Relaxed structures from a DFT study of interstitial Ni at the P core of the 30° Shockley partial in GaP (F-43m)

They can include metastable forms and reference structures, such as a clean host or a free molecule. Learned potentials proposed many of the starting structures, and made any amorphous part.

The defect in the perfect supercell (Ga288NiP288, charge -2), relaxed in r2SCAN:
577
Lattice="20.0321 -18.8864 0 20.0321 18.8864 0 0 0 15.4207" pbc="T T T"
P 20.031 -16.526 0
Ga 22.255 -15.739 -0.001
P 15.585 -13.362 0.001
Ga 17.812 -12.584 -0.001
P 11.129 -10.221 -0.001
Ga 13.356 -9.439 -0.001
P 22.263 -3.936 -0.001
P 28.917 -3.888 0.02
P 35.593 -3.949 0.007
Ga 24.495 -3.152 0.002
Ga 4.442 -3.148 -0.002
P 4.446 -0.789 -0.002
P 24.491 -0.787 0.002
P 37.834 -0.79 0
P 31.139 -0.649 0.042
Ga 26.719 0.006 0.005
Ga 33.393 0.031 0.004
Ga 40.055 -0.004 0
P 26.71 2.371 0.003
P 33.393 2.391 0.004
Ga 22.262 3.147 -0.001
Ga 28.933 3.166 0.003
Ga 35.618 3.164 0.001
P 28.933 5.527 0.001
Ga 24.482 6.299 -0.001
Ga 31.161 6.305 0
P 11.129 8.623 -0.001
Ga 26.706 9.45 -0.001
P 22.251 14.95 -0.002
Ga 17.779 15.726 0.001
Ga 31.136 -2.991 0.052
Ga 32.28 -6.291 1.834
Ga 18.919 -15.736 1.927
P 18.922 -13.374 1.927
P 25.597 -13.381 1.924
Ga 14.47 -12.582 1.929
Ga 21.148 -12.589 1.925
P 14.47 -10.222 1.927
P 21.15 -10.229 1.925
P 27.823 -10.236 1.918
Ga 10.015 -9.437 1.927
Ga 16.698 -9.441 1.926
Ga 23.38 -9.442 1.922
P 10.017 -7.077 1.926
P 16.697 -7.081 1.926
P 23.374 -7.081 1.926
P 30.045 -7.103 1.934
Ga 12.243 -6.293 1.926
Ga 18.925 -6.298 1.925
Ga 25.608 -6.302 1.913
P 5.561 -3.932 1.926
P 12.243 -3.934 1.925
P 18.924 -3.939 1.925
P 25.59 -3.936 1.937
Ga 14.471 -3.15 1.925
Ga 21.152 -3.151 1.926
Ga 7.786 -3.146 1.926
Ga 27.808 -3.125 1.932
Ga 34.489 -3.136 1.939
P 1.109 -0.788 1.927
P 7.789 -0.788 1.926
P 14.472 -0.793 1.924
P 21.151 -0.79 1.926
P 27.819 -0.76 1.946
P 34.5 -0.771 1.929
Ga 3.332 -0.001 1.926
Ga 10.016 -0.001 1.925
Ga 16.699 -0.007 1.925
Ga 23.379 -0.002 1.929
Ga 36.722 0.004 1.926
P 16.7 2.349 1.924
P 3.337 2.36 1.926
P 10.017 2.355 1.925
P 23.375 2.361 1.927
P 36.727 2.369 1.928
Ga 5.563 3.148 1.924
Ga 12.246 3.14 1.925
Ga 18.923 3.145 1.924
Ga 25.599 3.153 1.931
Ga 32.275 3.165 1.933
P 12.248 5.491 1.924
P 18.922 5.503 1.922
P 25.597 5.515 1.927
P 32.275 5.526 1.931
Ga 7.793 6.296 1.919
Ga 14.477 6.278 1.93
Ga 21.144 6.295 1.924
Ga 27.82 6.307 1.929
P 14.474 8.623 1.924
P 21.144 8.656 1.923
P 27.821 8.667 1.927
Ga 10.021 9.438 1.926
Ga 16.685 9.441 1.921
Ga 23.366 9.445 1.925
P 16.697 11.801 1.922
P 23.37 11.806 1.924
Ga 18.911 12.583 1.927
Ga 25.592 12.595 1.925
P 18.913 14.948 1.926
Ga 21.133 15.735 1.926
P 32.269 -3.888 1.957
Ga 30.03 0.069 1.968
P 30.036 2.418 1.95
Ga 26.721 -9.439 3.846
Ga 28.947 -6.31 3.847
P 8.909 5.509 3.849
Ga 11.141 6.295 3.849
P 11.141 8.649 3.85
P 17.809 8.651 3.848
Ga 13.366 9.454 3.837
P 13.352 11.813 3.824
Ga 15.574 12.579 3.847
P 20.031 -16.526 3.855
Ga 22.256 -15.738 3.854
P 15.581 -13.374 3.855
P 22.26 -13.377 3.853
Ga 17.808 -12.59 3.854
Ga 24.488 -12.588 3.852
P 11.129 -10.22 3.856
P 17.809 -10.229 3.854
P 24.489 -10.229 3.852
Ga 13.356 -9.439 3.855
Ga 20.037 -9.444 3.853
P 13.356 -7.079 3.854
P 20.034 -7.084 3.854
P 26.709 -7.079 3.851
Ga 8.902 -6.291 3.853
Ga 15.583 -6.297 3.853
Ga 22.264 -6.299 3.853
P 8.902 -3.932 3.853
P 15.584 -3.938 3.852
P 22.257 -3.936 3.858
P 28.942 -3.933 3.852
P 35.611 -3.939 3.858
Ga 17.812 -3.154 3.853
Ga 24.487 -3.152 3.861
Ga 4.445 -3.145 3.853
Ga 11.129 -3.147 3.853
Ga 31.174 -3.126 3.879
P 4.45 -0.785 3.854
P 11.131 -0.789 3.853
P 17.813 -0.796 3.851
P 24.485 -0.786 3.86
P 31.149 -0.76 3.871
P 37.834 -0.788 3.855
Ga 6.675 0.003 3.853
Ga 13.359 -0.005 3.853
Ga 20.039 -0.004 3.853
Ga 26.71 0.013 3.869
Ga 33.381 0.003 3.858
Ga 40.057 -0.002 3.855
P 6.679 2.362 3.852
P 13.361 2.35 3.852
P 20.037 2.356 3.851
P 26.706 2.376 3.865
P 33.385 2.37 3.859
Ga 15.589 3.135 3.853
Ga 22.262 3.147 3.854
Ga 35.611 3.15 3.856
Ga 8.906 3.152 3.851
Ga 28.926 3.18 3.875
P 15.591 5.488 3.853
P 22.261 5.508 3.851
P 28.929 5.536 3.865
Ga 17.81 6.292 3.851
Ga 24.483 6.3 3.855
Ga 31.16 6.306 3.859
P 24.484 8.661 3.852
Ga 20.029 9.442 3.851
Ga 26.706 9.453 3.853
P 20.038 11.802 3.852
P 26.709 11.812 3.852
Ga 22.256 12.591 3.854
P 22.255 14.953 3.854
Ga 17.798 15.732 3.856
Ga 18.916 -15.741 5.782
P 18.92 -13.378 5.782
P 25.601 -13.376 5.779
Ga 14.467 -12.589 5.783
Ga 21.147 -12.591 5.781
P 14.468 -10.227 5.782
P 21.148 -10.231 5.781
P 27.831 -10.228 5.777
Ga 10.014 -9.435 5.783
Ga 16.695 -9.444 5.781
Ga 23.378 -9.444 5.78
P 10.016 -7.076 5.782
P 16.694 -7.084 5.781
P 23.373 -7.083 5.782
P 30.058 -7.081 5.779
Ga 12.242 -6.293 5.781
Ga 18.922 -6.3 5.78
Ga 25.605 -6.299 5.781
Ga 32.295 -6.308 5.764
P 5.563 -3.93 5.781
P 12.243 -3.935 5.78
P 18.922 -3.94 5.782
P 25.603 -3.935 5.786
P 32.271 -3.939 5.8
Ga 14.471 -3.153 5.78
Ga 21.149 -3.152 5.784
Ga 27.838 -3.156 5.783
Ga 34.495 -3.158 5.788
Ga 7.788 -3.144 5.781
P 1.11 -0.787 5.783
P 7.79 -0.785 5.78
P 14.473 -0.796 5.778
P 21.148 -0.79 5.782
P 27.823 -0.787 5.79
P 34.494 -0.789 5.786
Ga 3.334 0.001 5.782
Ga 10.017 0.002 5.78
Ga 16.701 -0.013 5.779
Ga 23.375 -0.001 5.785
Ga 30.046 0.012 5.798
Ga 36.718 -0.005 5.784
P 16.704 2.342 5.776
P 3.339 2.362 5.781
P 10.019 2.36 5.779
P 23.371 2.362 5.784
P 30.042 2.377 5.793
P 36.723 2.36 5.784
Ga 12.249 3.145 5.778
Ga 18.925 3.143 5.779
Ga 5.566 3.151 5.78
Ga 25.595 3.156 5.789
Ga 32.271 3.152 5.787
P 12.249 5.5 5.777
P 18.926 5.501 5.776
P 25.594 5.518 5.785
P 32.272 5.516 5.785
Ga 7.799 6.301 5.778
Ga 14.476 6.293 5.773
Ga 21.148 6.294 5.779
Ga 27.815 6.316 5.788
P 14.471 8.65 5.766
P 21.149 8.654 5.777
P 27.818 8.674 5.784
Ga 10.032 9.446 5.776
Ga 16.694 9.441 5.775
Ga 23.37 9.446 5.78
P 16.698 11.802 5.774
P 23.377 11.807 5.779
Ga 18.918 12.586 5.778
Ga 25.597 12.597 5.78
P 18.917 14.95 5.784
Ga 21.138 15.737 5.783
P 20.03 -16.527 7.71
Ga 22.256 -15.739 7.709
P 15.58 -13.377 7.71
P 22.26 -13.378 7.708
Ga 17.806 -12.592 7.709
Ga 24.488 -12.589 7.708
P 11.128 -10.223 7.71
P 17.808 -10.231 7.709
P 24.49 -10.23 7.707
Ga 13.355 -9.44 7.709
Ga 20.036 -9.445 7.708
Ga 26.722 -9.442 7.71
P 13.355 -7.08 7.709
P 20.032 -7.085 7.708
P 26.718 -7.081 7.708
Ga 8.902 -6.29 7.709
Ga 15.582 -6.298 7.708
Ga 22.26 -6.299 7.708
Ga 28.959 -6.306 7.716
P 8.902 -3.931 7.708
P 15.582 -3.939 7.708
P 22.263 -3.937 7.71
P 28.939 -3.939 7.719
P 35.607 -3.94 7.718
Ga 17.811 -3.155 7.709
Ga 24.495 -3.152 7.714
Ga 31.171 -3.162 7.735
Ga 4.447 -3.145 7.709
Ga 11.129 -3.147 7.708
P 4.45 -0.785 7.709
P 11.131 -0.79 7.707
P 17.812 -0.797 7.707
P 24.486 -0.788 7.712
P 31.156 -0.787 7.721
P 37.833 -0.79 7.713
Ga 6.676 0.003 7.708
Ga 13.36 -0.008 7.705
Ga 20.037 -0.004 7.71
Ga 26.714 -0.003 7.717
Ga 33.382 -0.006 7.718
Ga 40.056 -0.003 7.711
P 13.362 2.346 7.702
P 6.679 2.362 7.707
P 20.036 2.356 7.708
P 26.708 2.365 7.713
P 33.384 2.361 7.713
Ga 15.59 3.132 7.698
Ga 22.26 3.147 7.711
Ga 35.609 3.145 7.712
Ga 8.907 3.151 7.707
Ga 28.929 3.168 7.713
P 8.909 5.508 7.706
P 15.594 5.484 7.69
P 22.259 5.508 7.709
P 28.929 5.528 7.711
Ga 11.14 6.296 7.705
Ga 17.811 6.291 7.702
Ga 24.481 6.303 7.711
Ga 31.159 6.303 7.711
P 17.813 8.649 7.701
P 11.139 8.653 7.705
P 24.482 8.663 7.709
Ga 13.37 9.442 7.702
Ga 20.032 9.441 7.703
Ga 26.705 9.455 7.711
P 13.358 11.802 7.693
P 20.042 11.802 7.702
P 26.709 11.814 7.71
Ga 15.581 12.578 7.706
Ga 22.259 12.591 7.705
P 22.257 14.953 7.71
Ga 17.796 15.73 7.714
Ga 18.915 -15.741 9.638
P 18.919 -13.379 9.636
P 25.6 -13.379 9.635
Ga 14.467 -12.588 9.637
Ga 21.146 -12.592 9.636
P 14.469 -10.226 9.636
P 21.148 -10.232 9.635
P 27.83 -10.232 9.636
Ga 10.014 -9.437 9.637
Ga 16.696 -9.443 9.636
Ga 23.378 -9.444 9.637
P 10.016 -7.077 9.637
P 16.695 -7.083 9.636
P 23.371 -7.084 9.633
P 30.064 -7.09 9.633
Ga 12.242 -6.294 9.636
Ga 18.923 -6.299 9.636
Ga 25.604 -6.303 9.641
P 5.561 -3.931 9.637
P 12.242 -3.935 9.636
P 18.923 -3.939 9.636
P 25.603 -3.938 9.641
Ga 14.47 -3.151 9.636
Ga 21.151 -3.151 9.637
Ga 7.787 -3.146 9.636
P 1.109 -0.788 9.637
P 7.789 -0.788 9.635
P 14.471 -0.794 9.634
P 21.149 -0.79 9.637
P 27.825 -0.788 9.642
P 34.494 -0.793 9.646
Ga 3.333 0 9.636
Ga 10.016 -0.002 9.634
Ga 16.699 -0.009 9.633
Ga 23.377 -0.002 9.64
Ga 30.044 0.025 9.639
Ga 36.716 -0.007 9.643
P 16.7 2.346 9.629
P 3.338 2.361 9.636
P 10.018 2.354 9.633
P 23.373 2.361 9.638
P 30.041 2.386 9.634
P 36.722 2.359 9.639
Ga 5.564 3.149 9.636
Ga 12.249 3.135 9.628
Ga 18.922 3.144 9.634
Ga 25.597 3.153 9.638
Ga 32.273 3.153 9.64
P 12.254 5.484 9.622
P 18.922 5.503 9.632
P 25.595 5.516 9.637
P 32.273 5.517 9.638
Ga 7.797 6.297 9.637
Ga 14.483 6.272 9.613
Ga 21.144 6.296 9.635
Ga 27.818 6.31 9.638
P 14.483 8.613 9.61
P 21.145 8.656 9.634
P 27.819 8.669 9.637
Ga 10.033 9.439 9.645
Ga 16.689 9.44 9.625
Ga 23.366 9.447 9.636
P 16.706 11.8 9.626
P 23.372 11.807 9.636
Ga 18.917 12.582 9.626
Ga 25.593 12.596 9.637
P 18.916 14.948 9.64
Ga 21.135 15.736 9.637
Ga 32.312 -6.343 9.669
P 32.27 -3.957 9.656
Ga 27.839 -3.159 9.658
Ga 34.488 -3.164 9.657
P 15.589 5.483 11.548
Ga 11.14 6.276 11.547
P 11.153 8.612 11.546
Ga 13.376 9.448 11.528
P 20.031 -16.527 11.565
Ga 22.255 -15.74 11.563
P 15.581 -13.372 11.564
P 22.259 -13.379 11.563
Ga 17.808 -12.589 11.564
Ga 24.486 -12.591 11.563
P 11.129 -10.222 11.564
P 17.809 -10.228 11.563
P 24.489 -10.232 11.563
Ga 13.356 -9.439 11.564
Ga 20.038 -9.444 11.563
Ga 26.722 -9.443 11.569
P 13.356 -7.079 11.564
P 20.035 -7.083 11.563
P 26.712 -7.084 11.562
Ga 8.901 -6.292 11.564
Ga 15.583 -6.296 11.564
Ga 22.265 -6.298 11.564
Ga 28.964 -6.333 11.581
P 35.604 -3.958 11.575
P 8.902 -3.933 11.564
P 15.584 -3.937 11.563
P 22.262 -3.936 11.564
P 28.94 -3.948 11.585
Ga 17.812 -3.152 11.564
Ga 24.493 -3.153 11.569
Ga 4.442 -3.148 11.565
Ga 11.128 -3.148 11.563
Ga 31.155 -3.119 11.562
P 4.447 -0.788 11.564
P 11.129 -0.79 11.562
P 17.811 -0.793 11.563
P 24.489 -0.787 11.566
P 31.146 -0.752 11.557
P 37.833 -0.79 11.57
Ga 6.672 -0.002 11.563
Ga 13.357 -0.005 11.562
Ga 20.038 -0.003 11.565
Ga 26.717 0.007 11.566
Ga 33.382 0.001 11.574
Ga 40.054 -0.004 11.565
P 13.358 2.349 11.56
P 6.675 2.355 11.562
P 20.035 2.357 11.563
P 26.709 2.371 11.564
P 33.386 2.369 11.567
Ga 8.902 3.143 11.561
Ga 15.587 3.133 11.556
Ga 22.261 3.147 11.565
Ga 28.932 3.167 11.564
Ga 35.611 3.152 11.566
P 8.905 5.495 11.562
P 22.258 5.509 11.563
P 28.932 5.527 11.564
Ga 17.805 6.293 11.558
Ga 24.482 6.3 11.565
Ga 31.16 6.304 11.565
P 17.804 8.65 11.557
P 24.482 8.661 11.564
Ga 20.023 9.441 11.56
Ga 26.705 9.451 11.565
P 13.354 11.76 11.566
P 20.033 11.802 11.559
P 26.708 11.811 11.565
Ga 15.533 12.543 11.55
Ga 22.251 12.589 11.562
P 22.251 14.951 11.566
Ga 17.783 15.725 11.567
P 30.109 -7.179 13.42
Ni 32.318 -7.219 13.416
Ga 18.924 -15.729 13.492
P 18.925 -13.369 13.492
P 25.589 -13.393 13.489
Ga 14.469 -12.584 13.492
Ga 21.151 -12.586 13.491
P 27.82 -10.26 13.489
P 14.47 -10.223 13.492
P 21.151 -10.227 13.491
Ga 10.015 -9.437 13.492
Ga 16.697 -9.441 13.491
Ga 23.38 -9.441 13.491
P 10.016 -7.077 13.492
P 16.697 -7.081 13.491
P 23.376 -7.081 13.49
Ga 12.242 -6.293 13.491
Ga 18.925 -6.298 13.491
Ga 25.611 -6.304 13.497
P 5.56 -3.933 13.492
P 12.243 -3.934 13.491
P 18.924 -3.938 13.491
P 25.6 -3.937 13.494
P 32.267 -3.689 13.511
Ga 14.471 -3.15 13.491
Ga 21.153 -3.151 13.493
Ga 7.785 -3.147 13.491
Ga 27.825 -3.135 13.508
Ga 34.511 -3.118 13.497
P 1.105 -0.791 13.493
P 7.788 -0.789 13.491
P 14.471 -0.793 13.49
P 21.151 -0.789 13.492
P 27.824 -0.77 13.493
P 34.517 -0.753 13.502
Ga 3.328 -0.005 13.492
Ga 10.015 -0.002 13.49
Ga 16.699 -0.006 13.49
Ga 23.38 -0.002 13.494
Ga 30.046 0.033 13.492
Ga 36.729 0.023 13.497
P 3.332 2.354 13.491
P 10.016 2.353 13.489
P 16.698 2.35 13.488
P 23.374 2.361 13.493
P 30.043 2.392 13.491
P 36.735 2.383 13.494
Ga 5.557 3.139 13.49
Ga 12.244 3.142 13.488
Ga 18.921 3.146 13.49
Ga 25.599 3.152 13.494
Ga 32.275 3.16 13.494
P 12.246 5.492 13.486
P 18.919 5.505 13.488
P 25.596 5.515 13.492
P 32.275 5.522 13.493
Ga 7.782 6.281 13.489
Ga 14.478 6.274 13.475
Ga 21.142 6.296 13.49
Ga 27.82 6.307 13.493
P 14.471 8.611 13.461
P 21.142 8.656 13.489
P 27.82 8.667 13.492
Ga 10.032 9.391 13.47
Ga 16.677 9.437 13.486
Ga 23.364 9.445 13.491
P 16.691 11.794 13.477
P 23.369 11.806 13.491
Ga 18.901 12.579 13.483
Ga 25.591 12.594 13.492
P 18.907 14.945 13.495
Ga 21.127 15.732 13.493
Ga 31.552 -5.587 14.746
P 13.388 11.708 15.329
P 22.26 -13.378 15.419
Ga 24.487 -12.589 15.417
P 17.811 -10.224 15.419
P 24.493 -10.229 15.417
Ga 20.039 -9.441 15.418
Ga 26.722 -9.429 15.409
P 13.357 -7.079 15.419
P 20.037 -7.082 15.418
P 26.732 -7.071 15.416
Ga 8.901 -6.292 15.419
Ga 15.584 -6.296 15.419
Ga 22.267 -6.298 15.418
Ga 29.018 -6.289 15.372
P 8.902 -3.933 15.419
P 15.584 -3.937 15.418
Ga 17.812 -3.152 15.419
Ga 11.129 -3.147 15.419
P 11.13 -0.79 15.418
P 17.812 -0.793 15.418
Ga 6.672 -0.003 15.419
Ga 13.357 -0.004 15.418
Ga 20.039 -0.003 15.419
P 6.674 2.354 15.418
P 13.358 2.351 15.417
P 20.036 2.357 15.417
Ga 8.902 3.142 15.417
Ga 15.586 3.139 15.417
P 8.902 5.493 15.415
P 15.584 5.491 15.415
P 22.259 5.508 15.418
Ga 11.131 6.282 15.418
Ga 17.803 6.293 15.416
P 17.803 8.651 15.414
P 24.482 8.66 15.418
Ga 13.367 9.391 15.397
Ga 20.023 9.442 15.416
P 20.027 11.803 15.415
P 26.708 11.81 15.419
Ga 15.553 12.553 15.405
Ga 22.248 12.588 15.418
